Relaxed surfaces of Zr5Sn4 (P63/mcm)

Miller indices refer to the conventional cell with roughly a = 8.8 Å, c = 6.0 Å. A slab's termination, or an adsorbate's site, needn't be the most stable one. Unless it was free, the lattice is the bulk crystal's, which may come from another functional.

A (10-10) slab (16 Sn and 20 Zr atoms), relaxed in RPBE with the first 18 atoms held:
36
Lattice="6.0192 0 0 0 8.9058 0 0 0 28.2624" pbc="T T F"
Zr 1.505 1.183 6.525
Sn 4.514 1.778 6.536
Sn 1.505 7.128 6.536
Zr 4.514 7.722 6.525
Zr 0 4.453 6.915
Zr 3.01 4.453 6.915
Sn 1.505 2.755 8.946
Sn 4.514 6.15 8.946
Zr 0 0 9.153
Zr 3.01 0 9.153
Zr 4.514 3.124 9.556
Zr 1.505 5.782 9.556
Sn 4.514 1.009 11.8
Zr 1.505 1.955 11.8
Sn 0 4.453 11.8
Sn 3.01 4.453 11.8
Zr 4.514 6.951 11.8
Sn 1.505 7.897 11.8
Zr 4.514 3.215 13.949
Zr 1.505 5.691 13.949
Zr 0 0 14.335
Zr 3.01 0 14.335
Sn 1.505 2.693 14.83
Sn 4.514 6.213 14.83
Sn 4.514 1.694 16.477
Sn 1.505 7.211 16.477
Zr 0 4.453 16.887
Zr 3.01 4.453 16.887
Zr 1.505 1.103 17.436
Zr 4.514 7.803 17.436
Zr 4.514 2.459 19.296
Zr 1.505 6.447 19.296
Sn 1.505 3.381 19.398
Sn 4.514 5.525 19.398
Sn 0 0 20.035
Sn 3.01 0 20.035

A (10-10) slab with CO added as an adsorbate (1 C, 1 O, 16 Sn and 20 Zr atoms), relaxed in RPBE with the first 18 atoms held:
38
Lattice="6.0192 0 0 0 8.9058 0 0 0 28.2624" pbc="T T F"
Sn 0 0 5.746
Sn 3.01 0 5.746
Sn 1.505 3.376 6.368
Sn 4.514 5.53 6.368
Zr 4.514 2.465 6.458
Zr 1.505 6.441 6.458
Zr 1.505 1.113 8.352
Zr 4.514 7.793 8.352
Zr 0 4.453 8.878
Zr 3.01 4.453 8.878
Sn 4.514 1.7 9.272
Sn 1.505 7.206 9.272
Sn 1.505 2.731 10.98
Sn 4.514 6.175 10.98
Zr 0 0 11.392
Zr 3.01 0 11.392
Zr 4.514 3.204 11.8
Zr 1.505 5.702 11.8
Zr 1.505 1.962 13.925
Zr 4.514 6.959 13.9
Sn 1.505 7.905 13.94
Sn 4.514 1.007 13.951
Sn 3.022 4.446 14.003
Sn 6.006 4.446 14.003
Zr 1.505 5.761 16.145
Zr 4.514 3.094 16.212
Zr 0.022 8.902 16.526
Zr 2.988 8.902 16.526
Sn 4.514 6.179 16.814
Sn 1.505 2.761 16.866
Sn 1.505 7.177 18.847
Sn 4.514 1.628 18.972
Zr 3.066 4.434 18.989
Zr 5.962 4.434 18.989
Zr 1.505 1.145 19.275
Zr 4.514 7.504 19.469
C 4.514 5.69 20.401
O 4.514 4.408 20.739

A (10-10) slab with CO added as an adsorbate (1 C, 1 O, 16 Sn and 20 Zr atoms), relaxed in RPBE with the first 18 atoms held:
38
Lattice="6.0192 0 0 0 8.9058 0 0 0 28.2624" pbc="T T F"
Sn 0 0 5.746
Sn 3.01 0 5.746
Sn 1.505 3.376 6.368
Sn 4.514 5.53 6.368
Zr 4.514 2.465 6.458
Zr 1.505 6.441 6.458
Zr 1.505 1.113 8.352
Zr 4.514 7.793 8.352
Zr 0 4.453 8.878
Zr 3.01 4.453 8.878
Sn 4.514 1.7 9.272
Sn 1.505 7.206 9.272
Sn 1.505 2.731 10.98
Sn 4.514 6.175 10.98
Zr 0 0 11.392
Zr 3.01 0 11.392
Zr 4.514 3.204 11.8
Zr 1.505 5.702 11.8
Zr 1.507 1.97 13.906
Zr 4.513 6.965 13.906
Sn 1.505 7.915 13.942
Sn 4.515 1.014 13.952
Sn 3.034 4.441 14.007
Sn 5.999 4.443 14.006
Zr 1.508 5.77 16.116
Zr 4.533 3.091 16.251
Zr 0.003 0.015 16.533
Zr 3.003 0.02 16.534
Sn 1.535 2.742 16.827
Sn 4.506 6.2 16.827
Sn 1.485 7.241 18.776
Zr 0.02 4.447 18.952
Zr 3.074 4.463 18.993
Sn 4.533 1.622 19.114
Zr 1.515 1.2 19.267
Zr 4.509 7.467 19.491
C 4.755 5.315 20.327
O 3.595 5.838 20.744

A (10-10) slab (16 Sn and 20 Zr atoms), relaxed in RPBE with the first 18 atoms held:
36
Lattice="6.0192 0 0 0 8.9058 0 0 0 28.2624" pbc="T T F"
Sn 0 0 5.746
Sn 3.01 0 5.746
Sn 1.505 3.376 6.368
Sn 4.514 5.53 6.368
Zr 4.514 2.465 6.458
Zr 1.505 6.441 6.458
Zr 1.505 1.113 8.352
Zr 4.514 7.793 8.352
Zr 0 4.453 8.878
Zr 3.01 4.453 8.878
Sn 4.514 1.7 9.272
Sn 1.505 7.206 9.272
Sn 1.505 2.731 10.98
Sn 4.514 6.175 10.98
Zr 0 0 11.392
Zr 3.01 0 11.392
Zr 4.514 3.204 11.8
Zr 1.505 5.702 11.8
Zr 1.505 1.957 13.881
Zr 4.514 6.952 13.878
Sn 1.505 7.904 13.949
Sn 4.514 1.004 13.951
Sn 3.011 4.453 14.023
Sn 6.018 4.453 14.023
Zr 4.514 3.089 16.233
Zr 1.505 5.814 16.227
Zr 0 8.904 16.588
Zr 3.009 8.904 16.588
Sn 1.505 2.754 16.784
Sn 4.514 6.151 16.781
Zr 3.012 4.455 18.834
Zr 6.017 4.455 18.834
Zr 1.505 1.182 19.208
Sn 1.505 7.129 19.233
Zr 4.514 7.729 19.208
Sn 4.514 1.782 19.254

A (11-22) slab (40 Sn and 50 Zr atoms), relaxed in r2SCAN:
90
Lattice="10.651 0 0 0 15.2855 0 0 0 26.2401" pbc="T T F"
Sn 8.667 7.643 7.436
Sn 3.661 0 7.509
Sn 6.851 0 7.616
Sn 6.315 4.798 7.861
Sn 6.315 10.487 7.861
Zr 1.626 2 7.989
Zr 1.626 13.286 7.989
Zr 8.401 2.512 8.275
Sn 0.216 4.632 8.313
Zr 3.267 5.017 8.294
Zr 0.812 7.643 8.266
Zr 3.267 10.268 8.294
Sn 0.216 10.653 8.313
Zr 8.401 12.773 8.275
Zr 5.971 7.643 8.491
Sn 10.259 0 8.679
Zr 5.115 2.278 8.867
Zr 5.115 13.008 8.867
Sn 3.336 7.643 9.813
Zr 8.473 5.59 9.932
Zr 8.473 9.696 9.932
Zr 7.906 0 10.531
Sn 2.771 2.956 10.504
Sn 2.771 12.33 10.504
Zr 2.191 0 10.592
Sn 5.034 0 10.595
Zr 10.318 2.536 10.6
Zr 10.318 12.75 10.6
Zr 4.96 5.12 10.723
Sn 10.255 7.643 10.734
Zr 4.96 10.165 10.723
Sn 7.264 3.022 10.977
Sn 7.264 12.264 10.977
Zr 1.551 5.519 11.16
Zr 1.551 9.766 11.16
Sn 6.77 7.643 11.358
Sn 10.421 0 12.42
Zr 4.807 2.112 12.6
Zr 4.807 13.173 12.6
Sn 9.742 4.686 12.761
Zr 4.228 7.643 12.839
Sn 9.742 10.6 12.761
Sn 6.678 0 13.12
Zr 1.352 2.561 13.12
Zr 6.678 5.115 13.12
Sn 1.352 7.643 13.12
Zr 6.678 10.171 13.12
Zr 1.352 12.724 13.12
Zr 9.127 7.643 13.401
Sn 3.614 4.686 13.479
Sn 3.614 10.6 13.479
Zr 8.549 2.112 13.64
Zr 8.549 13.173 13.64
Sn 2.935 0 13.821
Sn 6.586 7.643 14.882
Zr 1.154 5.519 15.081
Zr 1.154 9.766 15.081
Sn 6.092 3.022 15.263
Sn 6.092 12.264 15.263
Zr 8.396 5.12 15.517
Sn 3.101 7.643 15.506
Zr 8.396 10.165 15.517
Zr 0.514 0 15.648
Sn 8.321 0 15.646
Zr 3.037 2.536 15.641
Zr 3.037 12.75 15.641
Zr 5.45 0 15.709
Sn 10.584 2.956 15.736
Sn 10.584 12.33 15.736
Zr 4.883 5.59 16.308
Zr 4.883 9.696 16.308
Sn 10.02 7.643 16.427
Zr 8.241 2.278 17.373
Zr 8.241 13.008 17.373
Sn 3.096 0 17.562
Zr 7.385 7.643 17.75
Sn 2.489 4.632 17.927
Zr 10.088 5.017 17.946
Zr 10.088 10.268 17.946
Sn 2.489 10.653 17.927
Zr 4.955 2.512 17.965
Zr 1.893 7.643 17.974
Zr 4.955 12.773 17.965
Zr 1.078 2 18.251
Zr 1.078 13.286 18.251
Sn 7.04 4.798 18.379
Sn 7.04 10.487 18.379
Sn 6.505 0 18.624
Sn 9.694 0 18.731
Sn 4.688 7.643 18.805

A (10-10) slab (16 Sn and 20 Zr atoms), relaxed in r2SCAN with the first 12 atoms held:
36
Lattice="5.9634 0 0 0 8.8251 0 0 0 28.1494" pbc="T T F"
Sn 4.473 0.994 13.007
Zr 1.491 1.946 13.007
Sn 0 4.413 13.007
Sn 2.982 4.413 13.007
Zr 4.473 6.879 13.007
Sn 1.491 7.832 13.007
Zr 4.473 3.179 15.143
Zr 1.491 5.646 15.143
Zr 0 0 15.554
Zr 2.982 0 15.554
Sn 1.491 2.703 15.968
Sn 4.473 6.122 15.968
Zr 1.491 1.185 7.766
Sn 4.473 1.752 7.821
Sn 1.491 7.073 7.821
Zr 4.473 7.64 7.766
Zr 0 4.413 8.16
Zr 2.982 4.413 8.16
Sn 1.491 2.729 10.175
Sn 4.473 6.096 10.175
Zr 0 0 10.39
Zr 2.982 0 10.39
Zr 4.473 3.093 10.793
Zr 1.491 5.732 10.793
Sn 4.473 1.69 17.656
Sn 1.491 7.135 17.656
Zr 0 4.413 18.037
Zr 2.982 4.413 18.037
Zr 1.491 1.099 18.567
Zr 4.473 7.726 18.567
Zr 4.473 2.44 20.459
Sn 1.491 3.354 20.509
Sn 4.473 5.471 20.509
Zr 1.491 6.385 20.459
Sn 0 0 21.135
Sn 2.982 0 21.135

A (21-31) slab (32 Sn and 40 Zr atoms), relaxed in r2SCAN with the first 31 atoms held:
72
Lattice="10.651 0 0 3.0217 14.5259 0 0 0 25.0417" pbc="T T F"
Zr 3.022 11.845 10.533
Zr 6.491 11.165 10.596
Zr 8.664 2.861 10.966
Sn 1.088 2.407 11.171
Zr 10.204 12.092 11.17
Zr 9.556 8.28 11.323
Sn 7.765 13.927 11.335
Sn 6.678 8.404 11.4
Sn 5.59 2.881 11.464
Zr 3.799 8.528 11.476
Zr 3.152 4.716 11.63
Sn 12.268 14.4 11.628
Zr 4.691 13.946 11.833
Zr 6.865 5.642 12.203
Zr 10.334 4.962 12.266
Sn 12.015 9.927 12.342
Sn 8.347 10.505 12.699
Zr 3.339 1.521 13.133
Sn 4.68 11.082 13.057
Zr 6.808 0.841 13.196
Zr 12.003 7.063 13.566
Zr 10.521 1.768 13.769
Sn 4.427 6.609 13.771
Sn 8.083 3.603 13.935
Zr 12.895 12.482 13.923
Sn 10.017 12.606 13.999
Sn 8.929 7.082 14.064
Zr 7.138 12.73 14.076
Sn 1.934 4.076 14.227
Zr 6.491 8.918 14.229
Zr 5.008 3.622 14.433
Sn 1.21 2.257 6.958
Sn 8.84 2.607 7.919
Sn 3.436 4.2 8.107
Zr 2.873 7.131 8.244
Zr 10.32 7.561 8.249
Sn 11.531 12.92 8.633
Zr 8.358 13.033 8.609
Zr 7.027 8.089 8.706
Sn 4.387 9.734 8.669
Zr 6.368 3.881 8.824
Sn 9.051 10.173 8.918
Sn 5.372 13.287 8.9
Zr 10.676 0.561 9.062
Zr 11.299 4.354 9.051
Zr 12.038 9.711 9.353
Zr 3.403 1.579 9.547
Zr 6.988 0.775 9.668
Sn 8.683 5.658 9.741
Sn 5.036 6.264 9.873
Sn 12.006 6.864 10.61
Sn 4.702 14.176 14.804
Zr 2.949 9.171 14.908
Zr 10.176 9.859 14.966
Sn 8.656 0.206 15.538
Sn 4.99 0.831 15.657
Zr 6.71 5.692 15.709
Zr 10.166 4.874 15.764
Zr 4.64 11.312 16.045
Zr 3.027 5.838 16.329
Zr 2.425 2.222 16.407
Sn 11.324 7.621 16.543
Sn 7.617 10.848 16.506
Zr 7.334 2.569 16.555
Sn 5.11 8.051 16.72
Zr 9.65 12.937 16.694
Zr 8.312 7.963 16.797
Sn 12.312 11.316 16.771
Sn 10.277 2.333 17.208
Zr 6.368 13.48 17.163
Zr 3.193 13.891 17.173
Sn 4.873 3.87 17.458

A (10-10) slab (16 Sn and 20 Zr atoms), relaxed in r2SCAN:
36
Lattice="5.9634 0 0 0 8.8251 0 0 0 28.5646" pbc="T T F"
Sn 1.491 2.588 7.472
Sn 4.473 6.237 7.472
Zr 0 0 8.129
Zr 2.982 0 8.129
Zr 4.473 3.045 8.206
Zr 1.491 5.78 8.206
Sn 0 4.413 10.284
Sn 2.982 4.413 10.284
Sn 4.473 1.041 10.547
Sn 1.491 7.784 10.547
Zr 1.491 1.924 10.59
Zr 4.473 6.901 10.59
Zr 4.473 3.274 12.545
Zr 1.491 5.551 12.545
Zr 0 0 13.029
Zr 2.982 0 13.029
Sn 1.491 2.68 13.482
Sn 4.473 6.145 13.482
Sn 4.473 1.732 15.083
Sn 1.491 7.093 15.083
Zr 0 4.413 15.536
Zr 2.982 4.413 15.536
Zr 1.491 1.138 16.02
Zr 4.473 7.687 16.02
Zr 4.473 2.488 17.974
Sn 1.491 3.372 18.018
Sn 4.473 5.453 18.018
Zr 1.491 6.337 17.974
Sn 0 0 18.281
Sn 2.982 0 18.281
Zr 1.491 1.368 20.359
Zr 0 4.413 20.435
Zr 2.982 4.413 20.435
Zr 4.473 7.457 20.359
Sn 4.473 1.824 21.093
Sn 1.491 7.001 21.093

A (11-20) slab (24 Sn and 30 Zr atoms), relaxed in r2SCAN:
54
Lattice="5.9634 0 0 0 15.2855 0 0 0 27.717" pbc="T T F"
Zr 1.491 0 7.821
Sn 4.473 4.471 7.846
Sn 4.473 10.814 7.846
Sn 4.473 0 8.285
Zr 1.491 5.114 8.36
Zr 1.491 10.171 8.36
Sn 0.014 7.643 8.875
Sn 2.967 7.643 8.875
Zr 0.039 2.486 9.565
Zr 2.943 2.486 9.565
Zr 0.039 12.799 9.565
Zr 2.943 12.799 9.565
Sn 1.491 0 10.661
Zr 4.473 5.753 10.675
Zr 4.473 9.533 10.675
Sn 1.491 4.717 11.208
Sn 1.491 10.569 11.208
Zr 4.473 0 11.381
Zr 1.491 7.643 11.681
Sn 4.473 3.062 12.123
Sn 4.473 12.223 12.123
Zr 1.491 2.202 12.729
Zr 1.491 13.083 12.729
Sn 4.473 7.643 12.948
Sn 0 0 13.858
Sn 2.982 0 13.858
Zr 0 5.111 13.858
Zr 2.982 5.111 13.858
Zr 0 10.174 13.858
Zr 2.982 10.174 13.858
Sn 1.491 7.643 14.769
Zr 4.473 2.202 14.988
Zr 4.473 13.083 14.988
Sn 1.491 3.062 15.594
Sn 1.491 12.223 15.594
Zr 4.473 7.643 16.036
Zr 1.491 0 16.336
Sn 4.473 4.717 16.509
Sn 4.473 10.569 16.509
Zr 1.491 5.753 17.042
Zr 1.491 9.533 17.042
Sn 4.473 0 17.056
Zr 3.021 2.486 18.152
Zr 5.924 2.486 18.152
Zr 3.021 12.799 18.152
Zr 5.924 12.799 18.152
Sn 2.996 7.643 18.842
Sn 5.949 7.643 18.842
Sn 1.491 0 19.432
Zr 4.473 5.114 19.357
Zr 4.473 10.171 19.357
Zr 4.473 0 19.896
Sn 1.491 4.471 19.871
Sn 1.491 10.814 19.871

A (11-21) slab (24 Sn and 30 Zr atoms), relaxed in r2SCAN with the first 23 atoms held:
54
Lattice="10.651 0 0 -0.3172 10.6463 0 0 0 25.7294" pbc="T T F"
Zr 8.664 1.611 11.047
Sn 5.008 5.16 11.047
Zr 1.352 8.709 11.047
Sn 8.929 9.199 10.959
Sn 1.088 1.121 11.135
Sn 5.59 1.508 11.535
Sn 1.341 5.632 11.535
Zr 3.152 3.247 12.143
Zr 9.556 6.778 12.716
Zr 6.491 9.754 12.716
Zr 10.334 3.331 12.821
Sn 6.678 6.88 12.821
Zr 3.022 10.428 12.821
Zr 6.865 4.006 12.925
Zr 3.799 6.981 12.925
Zr 10.204 10.512 13.498
Sn 8.083 1.605 14.107
Sn 1.364 8.127 14.107
Sn 1.934 1.992 14.506
Zr 5.008 1.502 14.594
Zr 1.352 5.051 14.594
Sn 8.347 8.6 14.594
Sn 4.427 4.56 14.682
Sn 1.707 1.759 7.06
Sn 8.591 1.909 7.985
Sn 1.652 8.644 7.985
Sn 3.464 3.569 8.642
Zr 10.292 10.603 8.68
Zr 6.344 3.191 9.31
Zr 3 6.436 9.31
Zr 3.36 0.671 9.428
Zr 0.571 3.379 9.428
Zr 10.246 6.99 9.38
Zr 6.681 10.45 9.38
Zr 6.957 7.168 10.092
Sn 8.727 4.675 10.531
Sn 4.413 8.862 10.531
Sn 8.926 4.884 15.053
Sn 4.616 9.067 15.053
Zr 6.507 6.703 15.676
Zr 10.187 2.405 16.193
Zr 2.101 10.254 16.193
Zr 10.248 7.358 16.345
Zr 7.049 10.463 16.345
Zr 6.66 3.184 16.406
Zr 2.984 6.752 16.406
Zr 3.106 3.2 17.009
Sn 9.991 10.293 17.068
Sn 4.869 0.857 17.623
Sn 0.712 4.893 17.623
Zr 8.325 5.305 17.925
Zr 5.055 8.479 17.925
Sn 5.174 5.33 18.01
Sn 7.92 8.159 18.153

A (11-21) slab (24 Sn and 30 Zr atoms), relaxed in r2SCAN with the first 24 atoms held:
54
Lattice="10.651 0 0 -0.3172 10.6463 0 0 0 25.2419" pbc="T T F"
Sn 8.083 1.605 10.648
Sn 1.364 8.127 10.648
Sn 1.934 1.992 11.047
Zr 5.008 1.502 11.135
Zr 1.352 5.051 11.135
Sn 8.347 8.6 11.135
Sn 4.427 4.56 11.223
Sn 8.929 4.948 11.623
Sn 4.68 9.072 11.623
Zr 6.491 6.687 12.231
Zr 10.147 2.547 12.804
Zr 2.244 10.218 12.804
Zr 6.678 3.222 12.909
Zr 3.022 6.771 12.909
Sn 10.017 10.32 12.909
Zr 10.204 7.445 13.013
Zr 7.138 10.421 13.013
Zr 3.209 3.306 13.586
Sn 5.02 0.92 14.195
Sn 0.771 5.045 14.195
Sn 5.273 5.432 14.594
Sn 1.352 1.393 14.682
Zr 8.347 4.942 14.682
Zr 4.691 8.491 14.682
Sn 4.919 5.067 7.04
Sn 8.788 9.054 7.506
Sn 1.157 1.192 7.669
Zr 8.673 1.249 7.78
Zr 0.99 8.707 7.78
Sn 5.645 1.625 8.105
Sn 1.456 5.691 8.105
Sn 6.705 6.908 8.473
Zr 3.234 3.332 8.696
Zr 10.368 3.35 9.308
Zr 3.04 10.463 9.308
Zr 9.591 6.742 9.361
Zr 6.453 9.787 9.361
Zr 6.794 4.124 9.521
Zr 3.92 6.914 9.521
Zr 10.187 10.495 10.037
Sn 7.766 8.001 14.802
Sn 8.286 1.874 15.202
Sn 1.626 8.338 15.202
Zr 9.736 10.03 15.638
Zr 5.802 3.158 16.316
Zr 2.984 5.893 16.316
Zr 3.371 0.108 16.429
Zr 0.007 3.373 16.429
Zr 10.029 6.693 16.354
Zr 6.391 10.223 16.354
Sn 2.947 3.036 16.986
Zr 6.401 6.594 17.01
Sn 8.33 4.59 17.738
Sn 4.34 8.463 17.738
